Relaxed surfaces of Ag (P-3m1)

Miller indices refer to the conventional cell with roughly a = 5.7 Å, c = 28.0 Å. A slab's termination, or an adsorbate's site, needn't be the most stable one. Unless it was free, the lattice is the bulk crystal's, which may come from another functional.

A (0001) slab (Ag90), relaxed in r2SCAN+rVV10:
90
Lattice="5.7498 0 0 0 9.9589 0 0 0 41.9493" pbc="T T F"
Ag 0 9.95 7.106
Ag 1.456 0.865 9.221
Ag 4.294 0.865 9.221
Ag 0 3.331 9.193
Ag 2.875 3.348 9.207
Ag 1.439 5.818 9.203
Ag 4.311 5.818 9.203
Ag 0 8.275 9.228
Ag 2.875 8.323 9.165
Ag 2.875 6.663 11.539
Ag 0 1.673 11.582
Ag 2.875 1.666 11.555
Ag 1.435 4.158 11.554
Ag 4.315 4.158 11.554
Ag 0 6.658 11.559
Ag 1.443 9.143 11.569
Ag 4.307 9.143 11.569
Ag 0 0.012 13.915
Ag 2.875 0.014 13.925
Ag 1.443 2.504 13.913
Ag 4.307 2.504 13.913
Ag 0 4.993 13.9
Ag 2.875 4.994 13.888
Ag 1.442 7.48 13.909
Ag 4.308 7.48 13.909
Ag 1.435 0.842 16.27
Ag 4.314 0.842 16.27
Ag 0 3.331 16.258
Ag 2.875 3.337 16.266
Ag 1.439 5.817 16.258
Ag 4.311 5.817 16.258
Ag 0 8.307 16.26
Ag 2.875 8.308 16.271
Ag 0 1.668 18.622
Ag 2.875 1.668 18.618
Ag 1.435 4.156 18.62
Ag 4.315 4.156 18.62
Ag 0 6.642 18.616
Ag 2.875 6.642 18.619
Ag 1.435 9.134 18.619
Ag 4.314 9.134 18.619
Ag 0 0.001 20.977
Ag 1.437 2.49 20.975
Ag 4.312 2.49 20.975
Ag 0 4.98 20.98
Ag 2.875 4.978 20.973
Ag 1.437 7.469 20.975
Ag 4.312 7.469 20.975
Ag 2.875 9.958 20.969
Ag 1.44 0.823 23.329
Ag 4.31 0.823 23.329
Ag 0 3.312 23.332
Ag 2.875 3.312 23.328
Ag 1.44 5.805 23.33
Ag 4.31 5.805 23.33
Ag 0 8.296 23.33
Ag 2.875 8.296 23.334
Ag 0 1.642 25.683
Ag 2.875 1.648 25.691
Ag 1.439 4.137 25.68
Ag 4.31 4.137 25.68
Ag 0 6.631 25.679
Ag 2.875 6.632 25.689
Ag 1.436 9.122 25.691
Ag 4.314 9.122 25.691
Ag 1.432 2.475 28.036
Ag 4.318 2.475 28.036
Ag 0 4.965 28.024
Ag 2.875 4.968 28.034
Ag 1.433 7.458 28.041
Ag 4.316 7.458 28.041
Ag 2.875 9.946 28.049
Ag 0 9.944 28.061
Ag 1.44 0.822 30.395
Ag 4.31 0.822 30.395
Ag 0 3.313 30.394
Ag 2.875 3.306 30.367
Ag 1.432 5.795 30.38
Ag 4.318 5.795 30.38
Ag 0 8.276 30.411
Ag 2.875 8.28 30.39
Ag 0 1.631 32.742
Ag 1.419 4.114 32.728
Ag 4.331 4.114 32.728
Ag 2.875 6.663 32.722
Ag 1.436 9.121 32.746
Ag 4.314 9.121 32.746
Ag 2.875 1.648 32.756
Ag 0 6.615 32.784
Ag 2.875 4.988 34.843

A (10-13) slab (Ag135), relaxed in r2SCAN+rVV10 with the first 65 atoms held:
135
Lattice="5.7498 0 0 2.8749 31.3388 0 0 0 29.392" pbc="T T F"
Ag 4.353 28.797 11.577
Ag 7.146 28.797 11.577
Ag 2.875 13.395 11.749
Ag 5.75 13.391 11.746
Ag 2.875 31.198 11.94
Ag 5.75 31.244 11.987
Ag 4.315 15.865 12.142
Ag 7.185 15.865 12.142
Ag 1.433 2.335 12.358
Ag 4.317 2.335 12.358
Ag 2.875 18.326 12.529
Ag 5.75 18.351 12.548
Ag 2.875 4.795 12.747
Ag 5.75 4.803 12.754
Ag 4.295 20.813 12.928
Ag 7.204 20.813 12.928
Ag 1.438 7.267 13.146
Ag 4.312 7.267 13.146
Ag 5.75 23.233 13.253
Ag 2.875 23.473 13.437
Ag 2.875 9.735 13.541
Ag 5.75 9.735 13.541
Ag 5.75 27.337 13.644
Ag 2.875 27.577 13.828
Ag 1.438 12.204 13.936
Ag 4.312 12.204 13.936
Ag 4.329 29.997 14.154
Ag 7.17 29.997 14.154
Ag 2.875 14.676 14.335
Ag 5.75 14.668 14.328
Ag 5.75 1.12 14.534
Ag 2.875 1.145 14.553
Ag 4.317 17.136 14.724
Ag 7.183 17.136 14.724
Ag 1.435 3.606 14.939
Ag 4.315 3.606 14.939
Ag 2.875 19.566 15.095
Ag 5.75 19.612 15.142
Ag 2.875 6.076 15.333
Ag 5.75 6.079 15.336
Ag 4.271 22.012 15.504
Ag 7.228 22.012 15.504
Ag 1.437 8.549 15.73
Ag 4.312 8.549 15.73
Ag 5.75 24.218 15.73
Ag 4.271 26.424 15.955
Ag 7.228 26.424 15.955
Ag 2.875 11.018 16.123
Ag 5.75 11.022 16.126
Ag 5.75 28.824 16.317
Ag 2.875 28.871 16.364
Ag 1.44 13.491 16.52
Ag 4.31 13.491 16.52
Ag 4.317 31.301 16.735
Ag 7.183 31.301 16.735
Ag 2.875 15.977 16.925
Ag 5.75 15.952 16.906
Ag 2.875 2.429 17.131
Ag 5.75 2.422 17.124
Ag 4.329 18.439 17.305
Ag 7.17 18.439 17.305
Ag 1.437 4.893 17.523
Ag 4.313 4.893 17.523
Ag 2.875 20.859 17.631
Ag 5.75 21.099 17.815
Ag 4.31 31.257 7.326
Ag 7.193 31.257 7.325
Ag 2.876 2.358 7.598
Ag 5.751 2.361 7.596
Ag 1.439 4.793 7.99
Ag 4.314 4.793 7.99
Ag 2.876 7.235 8.383
Ag 5.751 7.234 8.383
Ag 1.438 9.679 8.778
Ag 4.314 9.679 8.777
Ag 2.876 12.13 9.164
Ag 5.75 12.129 9.162
Ag 2.876 29.907 9.395
Ag 5.751 29.967 9.4
Ag 1.437 14.576 9.557
Ag 4.314 14.577 9.556
Ag 1.435 1.108 9.809
Ag 4.317 1.108 9.809
Ag 2.875 17.016 9.943
Ag 5.75 17.025 9.953
Ag 2.876 3.563 10.178
Ag 5.751 3.567 10.18
Ag 4.31 19.458 10.334
Ag 7.19 19.458 10.333
Ag 1.439 6.021 10.571
Ag 4.313 6.02 10.572
Ag 2.875 21.884 10.727
Ag 5.75 21.864 10.692
Ag 2.876 8.482 10.968
Ag 5.75 8.481 10.969
Ag 4.33 24.256 11.117
Ag 7.169 24.256 11.116
Ag 2.873 26.505 11.337
Ag 1.438 10.94 11.358
Ag 4.313 10.941 11.358
Ag 2.875 7.353 17.911
Ag 5.75 7.355 17.912
Ag 7.374 23.289 17.943
Ag 5.78 25.517 18.233
Ag 1.437 9.818 18.302
Ag 4.312 9.816 18.302
Ag 2.955 25.572 18.256
Ag 4.349 27.907 18.628
Ag 7.205 27.895 18.634
Ag 2.875 12.28 18.699
Ag 5.749 12.282 18.699
Ag 2.886 30.281 18.977
Ag 5.764 30.28 18.968
Ag 1.438 14.74 19.089
Ag 4.311 14.743 19.089
Ag 1.444 1.344 19.347
Ag 4.317 1.348 19.348
Ag 5.753 17.205 19.449
Ag 2.872 17.218 19.451
Ag 2.877 3.766 19.731
Ag 5.753 3.764 19.727
Ag 4.312 19.725 19.84
Ag 7.19 19.751 19.847
Ag 1.438 6.199 20.113
Ag 4.313 6.198 20.112
Ag 2.875 8.64 20.497
Ag 5.75 8.641 20.497
Ag 1.438 11.082 20.89
Ag 4.312 11.082 20.89
Ag 2.875 13.525 21.279
Ag 5.75 13.526 21.278
Ag 4.313 15.965 21.662
Ag 7.188 15.964 21.663
Ag 2.875 18.413 21.923
Ag 5.752 18.413 21.916

A (01-15) slab (Ag135), relaxed in r2SCAN+rVV10 with the first 55 atoms held:
135
Lattice="5.7498 0 0 -2.8749 37.1327 0 0 0 26.7176" pbc="T T F"
Ag 1.44 2.823 11.144
Ag 4.31 2.823 11.144
Ag 0 18.8 11.238
Ag 2.875 18.826 11.221
Ag -1.433 37.098 11.484
Ag 1.433 37.098 11.484
Ag 0 15.941 11.591
Ag 2.875 15.95 11.586
Ag 0 13.082 11.937
Ag 2.875 13.086 11.934
Ag -1.421 34.23 11.854
Ag 1.421 34.23 11.854
Ag -1.397 31.401 12.129
Ag 1.397 31.401 12.129
Ag 0 10.22 12.287
Ag 2.875 10.22 12.287
Ag -1.478 26.171 12.445
Ag 1.478 26.171 12.445
Ag 0 7.357 12.638
Ag 2.875 7.353 12.64
Ag -1.454 23.342 12.72
Ag 1.454 23.342 12.72
Ag 0 4.498 12.983
Ag 2.875 4.489 12.988
Ag -1.442 20.474 13.09
Ag 1.442 20.474 13.09
Ag 0 1.639 13.336
Ag 2.875 1.613 13.354
Ag 1.44 17.617 13.43
Ag 4.31 17.617 13.43
Ag 0 35.88 13.68
Ag 2.875 35.94 13.652
Ag 1.438 14.752 13.785
Ag 4.312 14.752 13.785
Ag 2.875 33.118 14.029
Ag 1.437 11.889 14.134
Ag 4.312 11.889 14.134
Ag 0 28.046 14.075
Ag 2.875 30.455 14.134
Ag 2.875 27.793 14.24
Ag 0 32.865 14.194
Ag 1.437 9.026 14.484
Ag 4.313 9.026 14.484
Ag 0 25.031 14.589
Ag 2.875 24.971 14.616
Ag 1.435 6.161 14.838
Ag 4.315 6.161 14.838
Ag 2.875 22.139 14.932
Ag 0 22.165 14.915
Ag 1.433 3.304 15.178
Ag 4.317 3.304 15.178
Ag 0 19.289 15.281
Ag 2.875 19.28 15.285
Ag 1.421 0.436 15.549
Ag 4.329 0.436 15.549
Ag 0.001 18.225 7.277
Ag 2.875 18.225 7.278
Ag 0 15.397 7.559
Ag 2.874 15.398 7.562
Ag -0.001 12.566 7.906
Ag 2.873 12.567 7.907
Ag -0.002 9.714 8.255
Ag 2.874 9.717 8.255
Ag -0.002 6.86 8.607
Ag 2.875 6.868 8.606
Ag -1.433 22.839 8.804
Ag 1.443 22.837 8.803
Ag -0.001 3.994 8.965
Ag 2.876 4.011 8.959
Ag -1.434 20.005 8.968
Ag 1.436 20.003 8.97
Ag -0.001 1.14 9.316
Ag 2.875 1.177 9.304
Ag 1.437 17.106 9.404
Ag 4.313 17.106 9.404
Ag -0.001 35.489 9.645
Ag 1.436 14.251 9.735
Ag 4.312 14.251 9.735
Ag 2.875 35.416 9.674
Ag 2.876 32.598 10.013
Ag 0.007 32.713 9.954
Ag 1.436 11.392 10.081
Ag 4.312 11.392 10.082
Ag -0.049 29.979 10.251
Ag 1.436 8.536 10.432
Ag 4.312 8.536 10.433
Ag 0.007 24.554 10.539
Ag 2.878 24.603 10.515
Ag -0.046 27.332 10.472
Ag 1.438 5.681 10.781
Ag 4.311 5.68 10.781
Ag 0.002 21.629 10.889
Ag 2.878 21.641 10.881
Ag -2.223 28.802 11.743
Ag 0 16.429 15.64
Ag 2.876 16.428 15.642
Ag -1.464 34.7 15.899
Ag 1.467 34.701 15.896
Ag 0.001 13.57 15.994
Ag 2.876 13.571 15.993
Ag 0.001 10.71 16.341
Ag 2.876 10.71 16.339
Ag -1.454 31.704 16.273
Ag 1.463 31.703 16.268
Ag -1.409 26.745 16.402
Ag 1.413 26.749 16.389
Ag 0.007 29.292 16.526
Ag 2.885 29.228 16.647
Ag 2.875 7.849 16.695
Ag 0.001 7.851 16.694
Ag -1.431 23.831 16.759
Ag 1.429 23.831 16.759
Ag 0.001 4.995 17.04
Ag 2.875 4.994 17.036
Ag -1.435 20.972 17.1
Ag 1.437 20.972 17.101
Ag 0.001 2.15 17.365
Ag 2.876 2.14 17.354
Ag 1.436 18.104 17.461
Ag 4.315 18.105 17.461
Ag 1.438 15.25 17.815
Ag 4.315 15.249 17.815
Ag 0.001 36.332 17.761
Ag 2.873 36.343 17.759
Ag 0.008 33.489 17.866
Ag 1.438 12.384 18.163
Ag 4.314 12.381 18.164
Ag 1.438 9.532 18.515
Ag 4.313 9.529 18.517
Ag 1.438 6.677 18.867
Ag 4.313 6.674 18.867
Ag 1.44 3.832 19.208
Ag 4.312 3.831 19.21
Ag 1.439 0.986 19.457
Ag 4.31 0.987 19.457

A (0001) slab (Ag45), relaxed in r2SCAN+rVV10 with the first 32 atoms held:
45
Lattice="5.7498 0 0 -2.8749 4.9794 0 0 0 40.2016" pbc="T T F"
Ag 0 1.679 11.529
Ag -1.421 4.14 11.529
Ag 1.421 4.14 11.529
Ag 2.875 1.66 11.592
Ag 0 0 13.874
Ag -1.433 2.492 13.905
Ag 1.433 2.492 13.905
Ag 0 4.974 13.905
Ag 1.435 0.828 16.253
Ag 4.315 0.828 16.253
Ag 0 3.32 16.263
Ag 2.875 3.323 16.253
Ag 0 1.659 18.616
Ag 2.875 1.66 18.611
Ag -1.438 4.15 18.616
Ag 1.438 4.15 18.616
Ag 0 0 20.975
Ag 2.875 0 20.975
Ag -1.437 2.49 20.975
Ag 1.437 2.49 20.975
Ag 1.437 0.83 23.333
Ag 4.313 0.83 23.333
Ag 0 3.32 23.338
Ag 2.875 3.32 23.333
Ag 0 1.657 25.696
Ag 2.875 1.66 25.686
Ag -1.44 4.151 25.696
Ag 1.44 4.151 25.696
Ag 2.875 0.005 28.044
Ag 1.442 2.487 28.044
Ag 4.308 2.487 28.044
Ag 0 0 28.075
Ag 0 0 7.097
Ag 0 3.32 9.106
Ag 1.461 0.844 9.22
Ag 4.288 0.844 9.22
Ag 2.875 3.292 9.22
Ag 1.44 0.831 30.394
Ag 4.31 0.831 30.394
Ag 0 3.32 30.381
Ag 2.875 3.317 30.394
Ag 0 1.66 32.735
Ag 2.875 1.66 32.743
Ag -1.438 4.15 32.735
Ag 1.438 4.15 32.735

A (10-13) slab (Ag135), relaxed in r2SCAN+rVV10 with the first 68 atoms held:
135
Lattice="5.7498 0 0 2.8749 31.3388 0 0 0 29.6171" pbc="T T F"
Ag 1.437 13.296 11.577
Ag 4.312 13.296 11.577
Ag 5.75 28.965 11.577
Ag 4.271 31.171 11.802
Ag 7.228 31.171 11.802
Ag 2.875 15.765 11.971
Ag 5.75 15.769 11.974
Ag 2.875 2.233 12.165
Ag 5.75 2.279 12.212
Ag 4.31 18.238 12.368
Ag 7.19 18.238 12.368
Ag 1.442 4.709 12.583
Ag 4.308 4.709 12.583
Ag 2.875 20.724 12.773
Ag 5.75 20.7 12.754
Ag 2.875 7.176 12.979
Ag 5.75 7.169 12.972
Ag 4.329 23.186 13.153
Ag 7.17 23.186 13.153
Ag 1.437 9.64 13.371
Ag 4.313 9.64 13.371
Ag 2.875 25.606 13.479
Ag 5.75 25.846 13.662
Ag 2.875 12.109 13.766
Ag 5.75 12.109 13.766
Ag 2.875 29.71 13.87
Ag 5.75 29.95 14.053
Ag 1.437 14.578 14.161
Ag 4.313 14.578 14.161
Ag 1.421 1.032 14.379
Ag 4.329 1.032 14.379
Ag 2.875 17.042 14.553
Ag 5.75 17.049 14.56
Ag 2.875 3.494 14.759
Ag 5.75 3.519 14.778
Ag 4.308 19.509 14.949
Ag 7.192 19.509 14.949
Ag 1.44 5.98 15.164
Ag 4.31 5.98 15.164
Ag 5.75 21.939 15.32
Ag 2.875 21.985 15.367
Ag 5.75 8.449 15.558
Ag 2.875 8.453 15.561
Ag 4.353 24.386 15.73
Ag 7.146 24.386 15.73
Ag 1.437 10.922 15.955
Ag 4.312 10.922 15.955
Ag 2.875 26.592 15.955
Ag 4.353 28.797 16.18
Ag 7.146 28.797 16.18
Ag 5.75 13.391 16.349
Ag 2.875 13.395 16.352
Ag 2.875 31.198 16.542
Ag 5.75 31.244 16.589
Ag 4.315 15.865 16.745
Ag 7.185 15.865 16.745
Ag 1.433 2.335 16.96
Ag 4.317 2.335 16.96
Ag 2.875 18.326 17.131
Ag 5.75 18.351 17.151
Ag 2.875 4.795 17.349
Ag 5.75 4.803 17.357
Ag 4.295 20.813 17.53
Ag 7.204 20.813 17.53
Ag 1.438 7.267 17.748
Ag 4.312 7.267 17.748
Ag 5.75 23.233 17.856
Ag 2.875 23.473 18.04
Ag 2.875 31.315 7.217
Ag 1.455 2.277 7.521
Ag 4.295 2.277 7.521
Ag 2.875 4.708 7.835
Ag 5.75 4.725 7.835
Ag 1.44 7.158 8.214
Ag 4.31 7.158 8.214
Ag 2.875 9.605 8.601
Ag 5.75 9.602 8.601
Ag 1.437 12.051 8.997
Ag 4.312 12.051 8.997
Ag 2.875 14.506 9.39
Ag 5.75 14.508 9.393
Ag 2.875 0.889 9.585
Ag 5.75 1.017 9.679
Ag 4.311 16.961 9.784
Ag 7.188 16.961 9.784
Ag 1.45 3.48 10.033
Ag 4.3 3.48 10.033
Ag 2.875 19.419 10.183
Ag 5.75 19.409 10.172
Ag 5.75 5.933 10.405
Ag 2.875 5.95 10.413
Ag 4.316 21.863 10.566
Ag 7.184 21.863 10.566
Ag 1.434 8.394 10.795
Ag 4.316 8.394 10.795
Ag 2.875 24.283 10.929
Ag 5.75 24.308 10.979
Ag 2.875 10.844 11.189
Ag 5.75 10.85 11.19
Ag 4.296 26.696 11.371
Ag 7.204 26.696 11.371
Ag 2.875 9.724 18.14
Ag 5.75 9.72 18.138
Ag 5.75 27.55 18.234
Ag 2.875 27.697 18.428
Ag 1.438 12.182 18.528
Ag 4.312 12.182 18.528
Ag 4.329 30.06 18.792
Ag 7.171 30.06 18.792
Ag 2.875 14.646 18.925
Ag 5.75 14.641 18.924
Ag 5.75 1.153 19.142
Ag 2.875 1.176 19.167
Ag 4.315 17.101 19.315
Ag 7.185 17.101 19.315
Ag 1.434 3.62 19.546
Ag 4.316 3.62 19.546
Ag 2.875 19.557 19.674
Ag 5.75 19.575 19.677
Ag 2.875 6.072 19.933
Ag 5.75 6.076 19.94
Ag 4.314 22.091 20.064
Ag 7.186 22.091 20.064
Ag 1.438 8.529 20.331
Ag 4.312 8.529 20.331
Ag 2.875 10.985 20.72
Ag 5.75 10.984 20.719
Ag 1.438 13.433 21.112
Ag 4.312 13.433 21.112
Ag 2.875 15.882 21.504
Ag 5.75 15.879 21.506
Ag 4.314 18.319 21.89
Ag 7.186 18.319 21.89
Ag 2.875 20.767 22.138
Ag 5.75 20.77 22.146

A (10-11) slab (Ag135), relaxed in r2SCAN+rVV10 with the first 55 atoms held:
135
Lattice="5.7498 0 0 2.8749 27.9957 0 0 0 29.0907" pbc="T T F"
Ag 2.875 11.784 11.694
Ag 5.75 11.784 11.694
Ag 1.437 9.315 12.091
Ag 4.313 9.315 12.091
Ag 5.75 23.629 12.1
Ag 2.875 23.914 12.2
Ag 5.75 6.843 12.484
Ag 2.875 6.852 12.489
Ag 4.295 21.228 12.547
Ag 7.204 21.228 12.547
Ag 1.442 4.385 12.884
Ag 4.308 4.385 12.884
Ag 2.875 18.741 12.946
Ag 5.75 18.771 12.957
Ag 2.875 1.902 13.261
Ag 5.75 1.961 13.292
Ag 4.315 16.283 13.349
Ag 7.185 16.283 13.349
Ag 2.875 13.814 13.747
Ag 5.75 13.809 13.746
Ag 4.271 27.504 13.668
Ag 7.228 27.504 13.668
Ag 1.437 11.341 14.144
Ag 4.312 11.341 14.144
Ag 5.75 25.339 14.144
Ag 2.875 8.872 14.542
Ag 5.75 8.868 14.54
Ag 4.271 23.173 14.62
Ag 7.228 23.173 14.62
Ag 1.44 6.399 14.939
Ag 4.31 6.399 14.939
Ag 2.875 20.721 14.996
Ag 5.75 20.78 15.026
Ag 2.875 3.911 15.331
Ag 5.75 3.94 15.341
Ag 4.317 18.297 15.404
Ag 7.183 18.297 15.404
Ag 1.421 1.454 15.74
Ag 4.329 1.454 15.74
Ag 2.875 15.839 15.803
Ag 5.75 15.83 15.798
Ag 2.875 26.763 16.088
Ag 1.438 13.366 16.197
Ag 4.312 13.366 16.197
Ag 5.75 27.049 16.188
Ag 2.875 10.898 16.594
Ag 5.75 10.898 16.594
Ag 1.438 8.43 16.991
Ag 4.312 8.43 16.991
Ag 2.875 22.743 17
Ag 5.75 23.028 17.1
Ag 2.875 5.957 17.384
Ag 5.75 5.966 17.389
Ag 4.329 20.342 17.448
Ag 7.17 20.342 17.448
Ag 2.875 24.264 7.28
Ag 5.75 24.416 7.419
Ag 2.875 7.753 7.681
Ag 5.75 7.756 7.679
Ag 4.328 21.947 7.656
Ag 7.171 21.947 7.656
Ag 1.436 5.326 7.991
Ag 4.314 5.326 7.991
Ag 5.75 19.536 8.059
Ag 2.875 19.561 8.071
Ag 2.875 2.919 8.38
Ag 5.75 2.905 8.385
Ag 4.31 17.126 8.456
Ag 7.19 17.126 8.456
Ag 1.478 0.513 8.807
Ag 4.272 0.513 8.807
Ag 2.875 14.695 8.845
Ag 5.75 14.7 8.85
Ag 2.875 26.271 9.082
Ag 1.437 12.266 9.238
Ag 4.312 12.266 9.238
Ag 2.875 9.832 9.584
Ag 5.75 9.833 9.585
Ag 4.325 24.09 9.772
Ag 7.174 24.09 9.772
Ag 1.435 7.355 10.06
Ag 4.314 7.355 10.06
Ag 5.75 21.611 10.104
Ag 2.875 21.651 10.138
Ag 2.875 4.867 10.452
Ag 5.75 4.85 10.451
Ag 4.31 19.177 10.514
Ag 7.19 19.177 10.514
Ag 1.452 2.37 10.859
Ag 4.298 2.37 10.859
Ag 2.875 16.714 10.906
Ag 5.75 16.722 10.913
Ag 5.75 27.641 11.193
Ag 4.313 14.256 11.306
Ag 7.187 14.256 11.306
Ag 2.875 27.883 11.259
Ag 1.435 3.515 17.79
Ag 4.315 3.515 17.79
Ag 5.75 17.843 17.844
Ag 2.875 17.86 17.845
Ag 5.75 1.033 18.148
Ag 2.875 1.075 18.183
Ag 4.31 15.381 18.242
Ag 7.19 15.381 18.242
Ag 4.327 26.593 18.51
Ag 7.172 26.593 18.51
Ag 2.875 12.912 18.637
Ag 5.75 12.915 18.636
Ag 1.438 10.447 19.028
Ag 4.312 10.447 19.028
Ag 2.875 24.402 19.132
Ag 2.875 7.958 19.408
Ag 5.75 7.964 19.411
Ag 4.353 22.183 19.508
Ag 7.146 22.183 19.508
Ag 1.433 5.504 19.907
Ag 4.316 5.504 19.907
Ag 2.875 19.785 19.923
Ag 5.75 19.77 19.928
Ag 2.875 3.096 20.245
Ag 5.75 3.069 20.232
Ag 4.311 17.353 20.31
Ag 7.189 17.353 20.31
Ag 1.453 0.682 20.635
Ag 4.296 0.682 20.635
Ag 2.875 14.916 20.699
Ag 5.75 14.918 20.697
Ag 5.75 26.202 20.857
Ag 2.875 26.353 21
Ag 1.437 12.475 21.085
Ag 4.313 12.475 21.085
Ag 2.875 10.048 21.478
Ag 5.75 10.048 21.48
Ag 1.437 7.616 21.788
Ag 4.312 7.616 21.788

A (11-24) slab (Ag180), relaxed in r2SCAN+rVV10 with the first 68 atoms held:
180
Lattice="9.9589 0 0 0 29.8531 0 0 0 25.1604" pbc="T T F"
Ag 5.833 28.989 10.678
Ag 0.828 6.692 10.764
Ag 5.808 6.694 10.759
Ag 0.83 14.335 10.835
Ag 5.809 14.334 10.836
Ag 0.854 28.957 10.753
Ag 0.84 21.988 10.897
Ag 5.819 21.975 10.928
Ag 0 3.944 11.172
Ag 4.974 3.973 11.184
Ag 0 11.604 11.254
Ag 4.979 11.604 11.254
Ag 4.984 19.236 11.324
Ag 0 19.264 11.336
Ag 4.979 26.531 11.254
Ag 4.14 1.233 11.579
Ag 9.119 1.22 11.61
Ag 4.15 8.874 11.671
Ag 9.129 8.874 11.672
Ag 4.151 16.514 11.748
Ag 9.13 16.516 11.744
Ag 4.126 24.073 11.83
Ag 9.105 24.104 11.754
Ag 8.299 28.144 11.927
Ag 3.272 28.419 12.042
Ag 3.32 6.149 12.092
Ag 8.302 6.14 12.088
Ag 3.32 13.781 12.162
Ag 8.299 13.785 12.164
Ag 3.32 21.37 12.215
Ag 8.28 21.428 12.239
Ag 2.492 3.421 12.506
Ag 7.472 3.418 12.514
Ag 2.49 11.051 12.58
Ag 7.469 11.051 12.58
Ag 7.467 18.684 12.646
Ag 2.487 18.68 12.654
Ag 1.66 0.731 12.946
Ag 6.659 0.673 12.921
Ag 1.659 8.32 12.998
Ag 6.639 8.316 12.996
Ag 1.66 15.952 13.069
Ag 6.636 15.961 13.072
Ag 1.707 23.535 13.118
Ag 6.639 23.81 13.233
Ag 0.854 27.881 13.331
Ag 0.828 5.587 13.412
Ag 5.808 5.585 13.417
Ag 5.833 27.85 13.406
Ag 0.83 13.227 13.489
Ag 5.809 13.227 13.488
Ag 5.819 20.881 13.55
Ag 0.84 20.868 13.581
Ag 4.979 2.837 13.825
Ag 9.954 2.866 13.837
Ag 0 10.497 13.907
Ag 4.979 10.497 13.907
Ag 0 25.423 13.907
Ag 0.005 18.128 13.977
Ag 4.979 18.157 13.989
Ag 9.119 0.126 14.232
Ag 4.14 0.113 14.264
Ag 4.15 7.766 14.325
Ag 9.129 7.767 14.324
Ag 4.151 15.409 14.397
Ag 9.13 15.407 14.401
Ag 4.126 22.997 14.407
Ag 9.105 22.965 14.483
Ag 2.477 5.63 7.353
Ag 7.455 13.228 7.426
Ag 7.498 20.735 7.446
Ag 1.646 2.944 7.711
Ag 6.619 2.924 7.761
Ag 1.658 10.528 7.826
Ag 6.63 10.541 7.79
Ag 6.627 18.11 7.847
Ag 1.696 18.095 7.882
Ag 0.848 7.816 8.149
Ag 0.885 0.223 8.15
Ag 5.841 0.213 8.157
Ag 5.814 7.825 8.171
Ag 0.847 15.414 8.243
Ag 5.829 15.423 8.209
Ag 0.829 22.78 8.223
Ag 5.917 22.907 8.248
Ag 4.996 5.099 8.509
Ag 9.929 5.104 8.505
Ag 0.025 12.712 8.58
Ag 4.949 12.715 8.579
Ag 0.023 20.2 8.637
Ag 4.956 20.312 8.65
Ag 0.137 27.38 8.717
Ag 4.121 2.327 8.882
Ag 9.122 2.379 8.892
Ag 4.147 9.998 8.982
Ag 9.122 9.973 8.959
Ag 9.125 17.566 9.027
Ag 9.075 24.911 9.018
Ag 1.848 25.173 9.025
Ag 4.53 25.166 8.964
Ag 4.16 17.595 9.065
Ag 8.346 29.526 9.33
Ag 3.347 7.294 9.407
Ag 8.303 7.269 9.375
Ag 7.244 26.982 9.413
Ag 3.334 29.412 9.356
Ag 3.327 14.892 9.456
Ag 8.327 14.897 9.474
Ag 8.341 22.353 9.546
Ag 3.327 22.62 9.491
Ag 7.491 4.588 9.819
Ag 2.518 4.526 9.882
Ag 2.511 12.203 9.894
Ag 2.517 19.865 9.931
Ag 7.493 12.146 9.958
Ag 7.474 19.721 10.026
Ag 1.679 1.802 10.288
Ag 6.666 1.834 10.301
Ag 1.671 9.432 10.368
Ag 6.655 9.416 10.358
Ag 6.65 17.022 10.43
Ag 1.675 17.076 10.439
Ag 6.726 24.529 10.483
Ag 1.84 25.957 11.627
Ag 3.687 25.92 13.855
Ag 3.309 5.016 14.718
Ag 8.282 5.081 14.732
Ag 8.199 27.421 14.676
Ag 3.306 12.679 14.8
Ag 8.284 12.674 14.796
Ag 3.3 20.301 14.87
Ag 8.27 20.274 14.861
Ag 7.462 2.374 15.134
Ag 2.462 2.214 15.236
Ag 2.464 9.946 15.201
Ag 7.446 9.912 15.264
Ag 7.449 17.516 15.341
Ag 2.46 17.574 15.278
Ag 6.591 29.58 15.626
Ag 1.633 7.177 15.68
Ag 6.638 7.236 15.716
Ag 1.629 29.288 15.686
Ag 1.632 14.805 15.756
Ag 6.635 14.83 15.781
Ag 6.58 22.439 15.838
Ag 1.647 22.553 15.807
Ag 7.688 24.977 15.77
Ag 5.746 27.01 16.037
Ag 0.822 4.475 16.092
Ag 5.815 4.56 16.133
Ag 0.836 12.103 16.2
Ag 5.807 12.124 16.183
Ag 5.816 19.722 16.268
Ag 0.858 19.784 16.279
Ag 0.338 26.706 16.264
Ag 3.006 26.776 16.35
Ag 0.019 1.775 16.506
Ag 4.968 1.907 16.52
Ag 4.761 24.56 16.468
Ag 5.005 9.395 16.581
Ag 9.924 9.377 16.577
Ag 5.011 16.992 16.654
Ag 9.947 17.009 16.651
Ag 4.124 6.687 16.941
Ag 9.128 6.668 16.926
Ag 9.017 29.038 16.916
Ag 4.133 29.189 16.933
Ag 4.127 14.27 17.013
Ag 9.126 14.287 16.988
Ag 4.087 21.862 17.02
Ag 9.093 21.9 17.005
Ag 3.29 3.999 17.275
Ag 8.306 3.987 17.308
Ag 8.297 11.577 17.336
Ag 3.325 11.553 17.371
Ag 3.332 19.147 17.447
Ag 8.321 19.184 17.398
Ag 7.441 1.358 17.715
Ag 2.489 8.863 17.73
Ag 2.509 16.462 17.806
